Relaxed structures: Fd-3m LaPt2(111) on R-3c Al2O3(0001)

3 cells of LaPt2(111) on 4 of Al2O3(0001), with [11-2] along [1-210]; the film is strained by −0.6% and −0.6% in the plane and +0.7% along its normal. The learned potential PET-MAD placed the film on the substrate, for up to three pairs of terminations. DFT then relaxed up to 6 Å on each side of the interface, with the rest of the substrate held and the rest of the film rigid, and the same atoms of each slab alone.

The interface (64 Al, 18 La, 96 O and 36 Pt atoms), relaxed in r2SCAN+rVV10:
214
Lattice="9.4981 0 0 -4.7491 8.2256 0 0 0 43.2" pbc="T T F"
Al 0.001 2.742 6.856
Al 4.75 2.742 6.856
Al -2.374 6.855 6.856
Al 2.375 6.855 6.856
O 3.249 0.062 7.048
O 7.998 0.062 7.048
O 0.804 1.268 7.048
O 5.553 1.268 7.048
O 3.071 2.781 7.048
O 7.82 2.781 7.048
O 0.875 4.175 7.048
O 5.624 4.175 7.048
O -1.571 5.381 7.048
O 3.178 5.381 7.048
O 0.697 6.894 7.048
O 5.446 6.894 7.048
Al 2.375 1.37 7.931
Al 7.124 1.37 7.931
Al 0 5.483 7.931
Al 4.749 5.483 7.931
Al 0 0 8.194
Al 4.749 0 8.194
Al -2.374 4.112 8.194
Al 2.375 4.112 8.194
O 1.637 0.089 9.195
O 6.386 0.089 9.195
O 3.853 1.371 9.196
O 8.602 1.371 9.196
O 1.634 2.649 9.194
O 6.383 2.649 9.194
O -0.737 4.202 9.195
O 4.012 4.202 9.195
O 1.478 5.484 9.196
O 6.227 5.484 9.196
O -0.74 6.762 9.194
O 4.009 6.762 9.194
Al 0 2.741 10.07
Al 4.749 2.741 10.07
Al -2.375 6.854 10.07
Al 2.375 6.854 10.07
Al 2.374 1.371 10.527
Al 7.123 1.371 10.527
Al 0 5.484 10.527
Al 4.749 5.484 10.527
O 0.727 1.482 11.372
O 5.476 1.482 11.372
O -1.454 2.742 11.372
O 3.295 2.742 11.372
O 0.727 4.001 11.372
O 5.476 4.001 11.372
O -1.647 5.595 11.372
O 3.102 5.595 11.372
O -3.829 6.855 11.372
O 0.92 6.855 11.372
O -1.647 8.114 11.372
O 3.102 8.114 11.372
Al 0 0 12.21
Al 4.749 0 12.21
Al -2.375 4.113 12.21
Al 2.375 4.113 12.21
Al 0 2.742 12.693
Al 4.749 2.742 12.693
Al -2.375 6.855 12.693
Al 2.374 6.855 12.693
O 1.454 0 13.531
O 6.203 0 13.531
O -0.727 1.26 13.531
O 4.022 1.26 13.531
O 1.647 2.853 13.531
O 6.396 2.853 13.531
O -0.92 4.113 13.531
O 3.829 4.113 13.531
O -3.102 5.372 13.531
O 1.647 5.372 13.531
O -0.727 6.966 13.531
O 4.022 6.966 13.531
Al 2.374 1.371 14.369
Al 7.124 1.371 14.369
Al 0 5.484 14.369
Al 4.749 5.484 14.369
Al 0 0 14.851
Al 4.749 0 14.851
Al -2.375 4.113 14.851
Al 2.375 4.113 14.851
O 3.102 0.111 15.69
O 7.851 0.111 15.69
O 0.92 1.371 15.69
O 5.669 1.371 15.69
O 3.102 2.631 15.69
O 7.851 2.631 15.69
O 0.727 4.224 15.69
O 5.476 4.224 15.69
O -1.454 5.484 15.69
O 3.295 5.484 15.69
O 0.727 6.743 15.69
O 5.476 6.743 15.69
Al 0 2.742 16.528
Al 4.749 2.742 16.528
Al -2.375 6.855 16.528
Al 2.374 6.855 16.528
Al 2.374 1.371 17.01
Al 7.124 1.371 17.01
Al 0 5.484 17.01
Al 4.749 5.484 17.01
O -0.727 1.482 17.848
O 4.022 1.482 17.848
O 1.454 2.742 17.848
O 6.203 2.742 17.848
O -0.727 4.001 17.848
O 4.022 4.001 17.848
O -3.102 5.595 17.848
O 1.647 5.595 17.848
O -0.92 6.855 17.848
O 3.829 6.855 17.848
O -3.102 8.114 17.848
O 1.647 8.114 17.848
Al 0.037 0 18.706
Al 4.734 0.033 18.695
Al -2.37 4.114 18.689
Al 2.356 4.088 18.706
Al 2.379 6.844 19.024
Al -0.02 2.739 19.199
Al 4.749 2.755 19.193
Al -2.36 6.844 19.201
O 3.302 0.028 19.988
O 0.735 1.238 19.997
O 5.482 1.273 20.026
O 7.819 2.841 19.996
O 3.077 2.853 20.021
O 0.896 4.113 20.041
O 5.645 4.145 20.029
O -1.627 5.361 20.013
O 5.482 6.952 20.038
O 3.087 5.468 20.079
O 0.87 6.917 20.111
O 3.184 8.122 20.102
Al 2.349 1.365 21.009
Al 7.105 1.431 21.046
Al 4.804 5.485 21.038
Al -0.035 5.432 21.114
Al 4.699 0.046 21.316
Al 2.317 4.047 21.322
Al -2.372 4.137 21.281
Al -4.699 8.222 21.356
Al 2.333 6.884 21.507
O 8.617 1.328 22.03
O -0.739 6.815 22.026
O 3.945 4.188 22.131
O 1.624 0.086 22.213
O 6.303 0.094 22.201
O 3.854 1.382 22.19
O 1.58 2.667 22.23
O 6.401 2.742 22.195
O -0.831 4.168 22.235
O 1.569 5.446 22.205
O 3.987 6.789 22.173
O 6.295 5.46 22.271
Al 4.763 2.77 22.818
Al -0.141 2.652 22.885
Al -2.245 6.905 22.897
La 3.543 5.402 24.268
La 2.337 1.547 24.455
La -2.417 4.295 24.623
La 6.219 0.533 24.771
Pt -0.631 2.097 25.233
Pt -1.349 7.183 25.206
Pt 4.653 2.999 25.271
La 0.613 4.787 25.943
La -4.196 7.512 26.151
Pt 2.881 3.395 27.343
Pt 5.321 4.768 27.344
Pt 2.908 6.168 27.298
Pt 7.687 0.653 27.419
Pt 0.55 7.476 27.358
Pt 2.911 0.603 27.482
Pt -1.741 3.397 27.489
Pt 0.576 1.994 27.656
Pt -1.775 6.086 27.651
La 5.293 2.022 28.666
La 0.574 4.779 29.232
La -4.19 7.487 29.302
Pt 2.109 7.528 29.717
Pt 2.226 2.073 29.757
Pt -2.702 4.695 29.756
La -1.03 2.009 30.287
La 3.719 4.751 30.287
La -1.03 7.493 30.287
Pt 1.346 0.635 31.976
Pt 6.097 0.637 31.985
Pt 3.718 2.007 31.98
Pt 1.348 3.379 31.985
Pt 6.096 3.377 31.976
Pt -1.031 4.749 31.98
Pt -3.401 6.121 31.985
Pt 1.346 6.119 31.976
Pt 3.718 7.491 31.98
La -1.033 2.012 33.697
La 3.716 4.754 33.697
La -1.033 7.495 33.697
Pt 5.301 2.011 34.185
Pt 0.552 4.752 34.185
Pt -4.197 7.494 34.185
La 2.131 2.017 35.298
La -2.618 4.758 35.298
La 2.131 7.5 35.298
Pt 4.495 0.624 36.383
Pt -0.252 0.669 36.379
Pt 6.91 2.015 36.382
Pt -0.255 3.366 36.383
Pt 4.497 3.411 36.379
Pt 2.16 4.757 36.382
Pt 4.495 6.108 36.383
Pt -0.252 6.152 36.379
Pt -2.589 7.499 36.382

The strained slab of Fd-3m LaPt2(111) alone (18 La and 36 Pt atoms), relaxed in r2SCAN+rVV10:
54
Lattice="9.4981 0 0 -4.7491 8.2256 0 0 0 25.6" pbc="T T F"
La 2.135 2.052 6.963
La -2.634 4.782 6.964
La 2.135 7.513 6.964
Pt -1.033 2.059 7.514
Pt 3.73 4.812 7.512
Pt -1.027 7.54 7.515
La 5.294 2.026 8.184
La 0.534 4.775 8.184
La -4.197 7.537 8.184
Pt 2.91 0.668 9.791
Pt 7.665 0.663 9.778
Pt 0.549 2.036 9.789
Pt -1.836 3.413 9.79
Pt 2.918 3.405 9.769
Pt 5.297 4.779 9.791
Pt -1.829 6.144 9.776
Pt 2.911 6.152 9.789
Pt 0.549 7.523 9.789
La 5.29 2.037 11.528
La 0.544 4.777 11.528
La -4.208 7.517 11.527
Pt 2.126 2.041 12.059
Pt -2.623 4.78 12.06
Pt 2.125 7.521 12.06
La -1.041 2.034 12.608
La 3.708 4.776 12.608
La -1.041 7.518 12.608
Pt 1.335 0.66 14.298
Pt 6.086 0.662 14.307
Pt 3.707 2.032 14.302
Pt 1.337 3.404 14.307
Pt 6.084 3.402 14.298
Pt -1.042 4.774 14.302
Pt -3.412 6.146 14.307
Pt 1.335 6.144 14.298
Pt 3.707 7.515 14.302
La -1.044 2.037 16.019
La 3.705 4.778 16.019
La -1.044 7.52 16.019
Pt 5.29 2.035 16.508
Pt 0.541 4.777 16.508
Pt -4.208 7.519 16.508
La 2.12 2.041 17.62
La -2.629 4.783 17.62
La 2.12 7.525 17.62
Pt 4.484 0.649 18.705
Pt -0.263 0.694 18.701
Pt 6.899 2.04 18.704
Pt -0.266 3.391 18.705
Pt 4.486 3.436 18.701
Pt 2.149 4.782 18.704
Pt 4.483 6.133 18.705
Pt -0.263 6.177 18.701
Pt -2.6 7.524 18.704

The interface (64 Al, 18 La, 96 O and 36 Pt atoms), relaxed in r2SCAN+rVV10:
214
Lattice="9.4981 0 0 -4.7491 8.2256 0 0 0 43.2" pbc="T T F"
Al 0.001 2.742 6.511
Al 4.75 2.742 6.511
Al -2.374 6.855 6.511
Al 2.375 6.855 6.511
O 3.249 0.062 6.704
O 7.998 0.062 6.704
O 0.804 1.268 6.704
O 5.553 1.268 6.704
O 3.071 2.781 6.704
O 7.82 2.781 6.704
O 0.875 4.175 6.704
O 5.624 4.175 6.704
O -1.571 5.381 6.704
O 3.178 5.381 6.704
O 0.697 6.894 6.704
O 5.446 6.894 6.704
Al 2.375 1.37 7.587
Al 7.124 1.37 7.587
Al 0 5.483 7.587
Al 4.749 5.483 7.587
Al 0 0 7.85
Al 4.749 0 7.85
Al -2.374 4.112 7.85
Al 2.375 4.112 7.85
O 1.637 0.089 8.851
O 6.386 0.089 8.851
O 3.853 1.371 8.852
O 8.602 1.371 8.852
O 1.634 2.649 8.85
O 6.383 2.649 8.85
O -0.737 4.202 8.851
O 4.012 4.202 8.851
O 1.478 5.484 8.852
O 6.227 5.484 8.852
O -0.74 6.762 8.85
O 4.009 6.762 8.85
Al 0 2.741 9.725
Al 4.749 2.741 9.725
Al -2.375 6.854 9.725
Al 2.375 6.854 9.725
Al 2.374 1.371 10.182
Al 7.123 1.371 10.182
Al 0 5.484 10.182
Al 4.749 5.484 10.182
O 0.727 1.482 11.028
O 5.476 1.482 11.028
O -1.454 2.742 11.028
O 3.295 2.742 11.028
O 0.727 4.001 11.028
O 5.476 4.001 11.028
O -1.647 5.595 11.028
O 3.102 5.595 11.028
O -3.829 6.855 11.028
O 0.92 6.855 11.028
O -1.647 8.114 11.028
O 3.102 8.114 11.028
Al 0 0 11.866
Al 4.749 0 11.866
Al -2.375 4.113 11.866
Al 2.375 4.113 11.866
Al 0 2.742 12.349
Al 4.749 2.742 12.349
Al -2.375 6.855 12.349
Al 2.374 6.855 12.349
O 1.454 0 13.187
O 6.203 0 13.187
O -0.727 1.26 13.187
O 4.022 1.26 13.187
O 1.647 2.853 13.187
O 6.396 2.853 13.187
O -0.92 4.113 13.187
O 3.829 4.113 13.187
O -3.102 5.372 13.187
O 1.647 5.372 13.187
O -0.727 6.966 13.187
O 4.022 6.966 13.187
Al 2.374 1.371 14.025
Al 7.124 1.371 14.025
Al 0 5.484 14.025
Al 4.749 5.484 14.025
Al 0 0 14.507
Al 4.749 0 14.507
Al -2.375 4.113 14.507
Al 2.375 4.113 14.507
O 3.102 0.111 15.345
O 7.851 0.111 15.345
O 0.92 1.371 15.345
O 5.669 1.371 15.345
O 3.102 2.631 15.345
O 7.851 2.631 15.345
O 0.727 4.224 15.345
O 5.476 4.224 15.345
O -1.454 5.484 15.345
O 3.295 5.484 15.345
O 0.727 6.743 15.345
O 5.476 6.743 15.345
Al 0 2.742 16.183
Al 4.749 2.742 16.183
Al -2.375 6.855 16.183
Al 2.374 6.855 16.183
Al 2.374 1.371 16.666
Al 7.124 1.371 16.666
Al 0 5.484 16.666
Al 4.749 5.484 16.666
O -0.727 1.482 17.504
O 4.022 1.482 17.504
O 1.454 2.742 17.504
O 6.203 2.742 17.504
O -0.727 4.001 17.504
O 4.022 4.001 17.504
O -3.102 5.595 17.504
O 1.647 5.595 17.504
O -0.92 6.855 17.504
O 3.829 6.855 17.504
O -3.102 8.114 17.504
O 1.647 8.114 17.504
Al 2.375 4.113 18.328
Al -0.017 0.032 18.374
Al 7.104 4.082 18.375
Al 0.037 8.225 18.374
Al -2.375 6.855 18.627
Al 4.734 2.744 18.861
Al 0.009 2.754 18.861
Al 2.381 6.84 18.861
O 8.057 0.013 19.671
O 5.481 1.242 19.671
O 0.733 1.272 19.709
O 3.077 2.824 19.671
O 7.833 2.858 19.672
O 0.907 4.149 19.671
O 5.655 4.112 19.71
O 3.14 5.366 19.671
O -1.667 5.5 19.735
O -3.901 6.92 19.735
O 0.735 6.955 19.71
O -1.555 8.144 19.736
Al 7.124 1.371 20.633
Al 2.364 1.427 20.776
Al 4.707 5.447 20.778
Al 0.054 5.465 20.777
Al 2.374 4.113 20.88
Al 4.801 0.015 21.028
Al 9.459 0.037 21.029
Al 7.11 4.062 21.031
Al -2.375 6.854 20.974
O 1.609 0.02 21.814
O 3.903 1.351 21.8
O -0.78 4.169 21.8
O 6.302 5.497 21.814
O -0.787 6.822 21.814
O 4.001 6.817 21.8
O 6.391 0.073 21.867
O 8.613 1.385 21.869
O 6.366 2.654 21.868
O 1.638 2.76 21.88
O 3.913 4.151 21.881
O 1.571 5.426 21.881
Al 4.717 2.716 22.581
Al -0.006 2.783 22.585
Al 2.413 6.839 22.585
La -2.364 6.875 23.845
La 7.121 1.37 23.94
La 2.376 4.111 23.997
Pt 4.723 2.69 25.138
Pt -0.033 2.798 25.149
Pt 2.439 6.861 25.15
Pt 7.095 4.152 25.535
Pt 4.796 5.476 25.55
Pt -0.006 8.19 25.547
Pt 0.041 0.022 25.559
Pt 2.345 1.35 25.559
Pt 0 5.531 25.571
La 7.128 1.369 27.233
La -2.379 6.846 27.195
La 2.371 4.115 27.258
Pt 4.062 1.546 27.665
Pt -0.696 3.931 27.663
Pt 3.751 6.855 27.664
La 5.569 4.156 28.243
La 0.816 1.319 28.255
La 0.736 6.852 28.256
Pt 5.537 1.365 29.956
Pt 3.167 2.737 29.961
Pt 7.915 2.735 29.952
Pt 0.788 4.107 29.956
Pt -1.582 5.479 29.961
Pt 3.165 5.477 29.952
Pt 5.537 6.849 29.956
Pt -1.584 8.219 29.952
Pt 3.167 8.221 29.961
La 0.787 1.369 31.634
La 5.537 4.111 31.634
La 0.787 6.853 31.634
Pt 7.12 1.369 32.196
Pt 2.371 4.111 32.196
Pt -2.378 6.852 32.196
La 3.951 1.371 32.823
La -0.798 4.113 32.823
La 3.951 6.855 32.823
Pt 1.59 0.006 34.431
Pt 6.321 0.006 34.43
Pt 8.705 1.359 34.434
Pt 1.571 2.748 34.43
Pt 6.339 2.748 34.431
Pt 3.956 4.1 34.434
Pt 1.59 5.49 34.431
Pt 6.321 5.49 34.43
Pt -0.793 6.842 34.434
La 3.956 1.378 36.367
La -0.793 4.12 36.367
La 3.956 6.862 36.367
Pt 0.798 1.383 36.654
Pt 5.547 4.125 36.654
Pt 0.798 6.867 36.654

The strained slab of Fd-3m LaPt2(111) alone (18 La and 36 Pt atoms), relaxed in r2SCAN+rVV10:
54
Lattice="9.4981 0 0 -4.7491 8.2256 0 0 0 25.92" pbc="T T F"
La 7.118 1.382 6.621
La 2.379 4.111 6.618
La -2.381 6.848 6.617
Pt 2.37 1.512 8.121
Pt -0.1 2.668 8.117
Pt 4.874 2.696 8.123
Pt -2.381 4.246 8.117
Pt 0.116 5.441 8.126
Pt 4.655 5.411 8.113
Pt 2.369 6.98 8.123
Pt -4.619 8.175 8.124
Pt -0.088 8.159 8.121
La 7.128 1.375 9.886
La 2.37 4.125 9.886
La -2.37 6.867 9.884
Pt 3.958 1.373 10.373
Pt -0.791 4.112 10.373
Pt 3.96 6.854 10.373
La 0.797 1.376 10.936
La 5.545 4.117 10.939
La 0.795 6.863 10.937
Pt 3.17 0.001 12.638
Pt 7.921 0.003 12.647
Pt 5.542 1.373 12.642
Pt -1.579 2.743 12.638
Pt 3.172 2.745 12.647
Pt 0.793 4.115 12.642
Pt -1.577 5.487 12.647
Pt 3.17 5.485 12.638
Pt -3.956 6.856 12.642
La 0.792 1.377 14.32
La 5.541 4.119 14.32
La 0.792 6.86 14.32
Pt 7.125 1.376 14.882
Pt 2.376 4.118 14.882
Pt -2.373 6.86 14.882
La 3.956 1.379 15.508
La -0.793 4.121 15.508
La 3.956 6.863 15.508
Pt 1.595 0.014 17.117
Pt 6.325 0.014 17.116
Pt -0.788 1.366 17.119
Pt 1.576 2.756 17.116
Pt 6.344 2.756 17.117
Pt 3.961 4.108 17.119
Pt -3.173 5.498 17.116
Pt 1.595 5.498 17.117
Pt -0.788 6.85 17.119
La 3.961 1.386 19.053
La -0.788 4.128 19.053
La 3.961 6.87 19.053
Pt 0.803 1.391 19.34
Pt 5.552 4.133 19.34
Pt 0.803 6.875 19.34

The interface (64 Al, 18 La, 96 O and 36 Pt atoms), relaxed in r2SCAN+rVV10:
214
Lattice="9.4981 0 0 -4.7491 8.2256 0 0 0 44.8" pbc="T T F"
Al 0.001 2.742 7.061
Al 4.75 2.742 7.061
Al -2.374 6.855 7.061
Al 2.375 6.855 7.061
O 3.249 0.062 7.253
O 7.998 0.062 7.253
O 0.804 1.268 7.253
O 5.553 1.268 7.253
O 3.071 2.781 7.253
O 7.82 2.781 7.253
O 0.875 4.175 7.253
O 5.624 4.175 7.253
O -1.571 5.381 7.253
O 3.178 5.381 7.253
O 0.697 6.894 7.253
O 5.446 6.894 7.253
Al 2.375 1.37 8.136
Al 7.124 1.37 8.136
Al 0 5.483 8.136
Al 4.749 5.483 8.136
Al 0 0 8.399
Al 4.749 0 8.399
Al -2.374 4.112 8.399
Al 2.375 4.112 8.399
O 1.637 0.089 9.4
O 6.386 0.089 9.4
O 3.853 1.371 9.401
O 8.602 1.371 9.401
O 1.634 2.649 9.399
O 6.383 2.649 9.399
O -0.737 4.202 9.4
O 4.012 4.202 9.4
O 1.478 5.484 9.401
O 6.227 5.484 9.401
O -0.74 6.762 9.399
O 4.009 6.762 9.399
Al 0 2.741 10.275
Al 4.749 2.741 10.275
Al -2.375 6.854 10.275
Al 2.375 6.854 10.275
Al 2.374 1.371 10.732
Al 7.123 1.371 10.732
Al 0 5.484 10.732
Al 4.749 5.484 10.732
O 0.727 1.482 11.577
O 5.476 1.482 11.577
O -1.454 2.742 11.577
O 3.295 2.742 11.577
O 0.727 4.001 11.577
O 5.476 4.001 11.577
O -1.647 5.595 11.577
O 3.102 5.595 11.577
O -3.829 6.855 11.577
O 0.92 6.855 11.577
O -1.647 8.114 11.577
O 3.102 8.114 11.577
Al 0 0 12.415
Al 4.749 0 12.415
Al -2.375 4.113 12.415
Al 2.375 4.113 12.415
Al 0 2.742 12.898
Al 4.749 2.742 12.898
Al -2.375 6.855 12.898
Al 2.374 6.855 12.898
O 1.454 0 13.736
O 6.203 0 13.736
O -0.727 1.26 13.736
O 4.022 1.26 13.736
O 1.647 2.853 13.736
O 6.396 2.853 13.736
O -0.92 4.113 13.736
O 3.829 4.113 13.736
O -3.102 5.372 13.736
O 1.647 5.372 13.736
O -0.727 6.966 13.736
O 4.022 6.966 13.736
Al 2.374 1.371 14.574
Al 7.124 1.371 14.574
Al 0 5.484 14.574
Al 4.749 5.484 14.574
Al 0 0 15.057
Al 4.749 0 15.057
Al -2.375 4.113 15.057
Al 2.375 4.113 15.057
O 3.102 0.111 15.895
O 7.851 0.111 15.895
O 0.92 1.371 15.895
O 5.669 1.371 15.895
O 3.102 2.631 15.895
O 7.851 2.631 15.895
O 0.727 4.224 15.895
O 5.476 4.224 15.895
O -1.454 5.484 15.895
O 3.295 5.484 15.895
O 0.727 6.743 15.895
O 5.476 6.743 15.895
Al 0 2.742 16.733
Al 4.749 2.742 16.733
Al -2.375 6.855 16.733
Al 2.374 6.855 16.733
Al 2.374 1.371 17.215
Al 7.124 1.371 17.215
Al 0 5.484 17.215
Al 4.749 5.484 17.215
O -0.727 1.482 18.053
O 4.022 1.482 18.053
O 1.454 2.742 18.053
O 6.203 2.742 18.053
O -0.727 4.001 18.053
O 4.022 4.001 18.053
O -3.102 5.595 18.053
O 1.647 5.595 18.053
O -0.92 6.855 18.053
O 3.829 6.855 18.053
O -3.102 8.114 18.053
O 1.647 8.114 18.053
Al -0.014 0.028 18.902
Al 2.374 4.113 18.894
Al 7.107 4.085 18.914
Al 0.036 8.22 18.922
Al -2.38 6.853 19.211
Al 4.736 2.731 19.401
Al 0.007 2.764 19.404
Al 2.386 6.846 19.394
O 8.062 0.014 20.221
O 5.497 1.24 20.215
O 3.083 2.836 20.222
O 7.827 2.844 20.212
O 0.924 4.145 20.22
O 3.141 5.376 20.221
O 0.753 6.956 20.237
O 0.74 1.282 20.256
O 5.653 4.107 20.252
O -1.687 5.498 20.286
O -3.908 6.928 20.28
O -1.569 8.135 20.288
Al 7.127 1.37 21.219
Al 4.722 5.445 21.248
Al 2.361 1.418 21.296
Al 0.076 5.488 21.309
Al -0.021 0.053 21.515
Al 2.386 4.113 21.48
Al 7.102 4.068 21.55
Al 0.079 8.214 21.571
Al -2.301 6.86 21.651
O 3.895 1.331 22.245
O -0.779 4.185 22.239
O -0.705 6.81 22.35
O 4.088 6.815 22.316
O 1.581 0.015 22.407
O 6.404 0.086 22.435
O 8.627 1.357 22.439
O 6.383 2.672 22.448
O 3.943 4.186 22.434
O 1.58 5.421 22.44
O 6.289 5.486 22.387
O 1.659 2.741 22.457
Al 4.678 2.685 23.006
Al -0.029 2.819 23.005
Al 2.463 6.833 23.043
La -3.68 6.766 24.459
La 7.072 1.444 24.71
La 2.295 4.025 24.866
Pt 4.131 1.756 25.169
Pt -0.636 3.747 25.159
Pt 3.252 6.866 25.301
Pt 2.284 1.349 27.239
Pt 7.031 4.157 27.242
Pt 4.691 0.036 27.327
Pt 9.363 0.014 27.284
Pt -0.061 5.446 27.335
Pt 4.634 5.481 27.279
Pt -0.108 2.695 27.424
Pt 4.645 2.796 27.436
Pt 2.256 6.814 27.648
La -2.479 6.877 28.498
La 7.004 1.417 28.779
La 2.261 4.071 28.845
Pt 0.691 1.376 29.577
Pt 5.449 4.141 29.577
Pt 0.568 6.865 29.619
La 3.815 1.322 30.099
La -0.958 4.174 30.093
La 3.903 6.87 30.13
Pt 1.446 0.015 31.827
Pt 6.192 0.012 31.822
Pt 8.567 1.386 31.819
Pt 1.443 2.754 31.822
Pt 6.195 2.757 31.827
Pt 3.818 4.128 31.819
Pt 1.446 5.499 31.827
Pt 6.192 5.496 31.822
Pt -0.931 6.87 31.819
La 3.822 1.38 33.509
La -0.927 4.122 33.509
La 3.822 6.864 33.509
Pt 6.988 1.381 34.079
Pt 2.239 4.123 34.079
Pt -2.51 6.865 34.079
La 0.658 1.377 34.592
La 5.407 4.119 34.592
La 0.658 6.861 34.592
Pt 3.037 0.026 36.356
Pt 7.787 0.004 36.356
Pt 5.395 1.386 36.359
Pt 3.038 2.746 36.356
Pt 7.786 2.768 36.356
Pt 0.646 4.128 36.359
Pt -1.711 5.488 36.356
Pt 3.037 5.509 36.356
Pt 5.395 6.87 36.359
La 0.656 1.376 37.877
La 5.405 4.118 37.877
La 0.656 6.86 37.877

The strained slab of Fd-3m LaPt2(111) alone (18 La and 36 Pt atoms), relaxed in r2SCAN+rVV10:
54
Lattice="9.4981 0 0 -4.7491 8.2256 0 0 0 25.92" pbc="T T F"
Pt 3.715 1.357 6.596
Pt -0.793 3.959 6.596
Pt 3.959 6.982 6.596
La 7.303 1.362 6.865
La 2.15 3.855 6.86
La -2.588 7.061 6.867
Pt 4.682 2.722 8.793
Pt 7.05 4.116 8.795
Pt -0.087 5.475 8.795
Pt 4.662 5.476 8.795
Pt 2.302 6.842 8.794
Pt -0.077 8.222 8.796
Pt 2.305 1.366 8.883
Pt -0.085 2.739 8.885
Pt 4.667 8.208 8.885
La 7.009 1.361 10.386
La 2.319 4.141 10.381
La -2.435 6.816 10.387
Pt 5.462 4.101 11.015
Pt 0.715 6.842 11.016
Pt 0.718 1.365 11.06
La 3.869 1.36 11.595
La -0.867 4.094 11.595
La 3.881 6.851 11.598
Pt 8.625 1.362 13.277
Pt 1.501 2.73 13.281
Pt 6.253 2.734 13.286
Pt 3.876 4.104 13.277
Pt 1.504 5.475 13.286
Pt 6.25 5.472 13.281
Pt -0.873 6.846 13.277
Pt -3.245 8.217 13.286
Pt 1.501 8.214 13.281
La 3.88 1.356 14.967
La -0.869 4.098 14.967
La 3.881 6.84 14.967
Pt 7.047 1.357 15.537
Pt 2.298 4.099 15.537
Pt -2.451 6.841 15.537
La 0.716 1.353 16.05
La 5.465 4.095 16.05
La 0.716 6.837 16.05
Pt 3.095 0.002 17.815
Pt 5.453 1.363 17.817
Pt 3.096 2.722 17.814
Pt 7.844 2.744 17.815
Pt 0.704 4.104 17.817
Pt -1.653 5.464 17.814
Pt 3.095 5.486 17.815
Pt 5.453 6.846 17.817
Pt 3.096 8.206 17.814
La 0.715 1.352 19.335
La 5.464 4.094 19.335
La 0.715 6.836 19.335
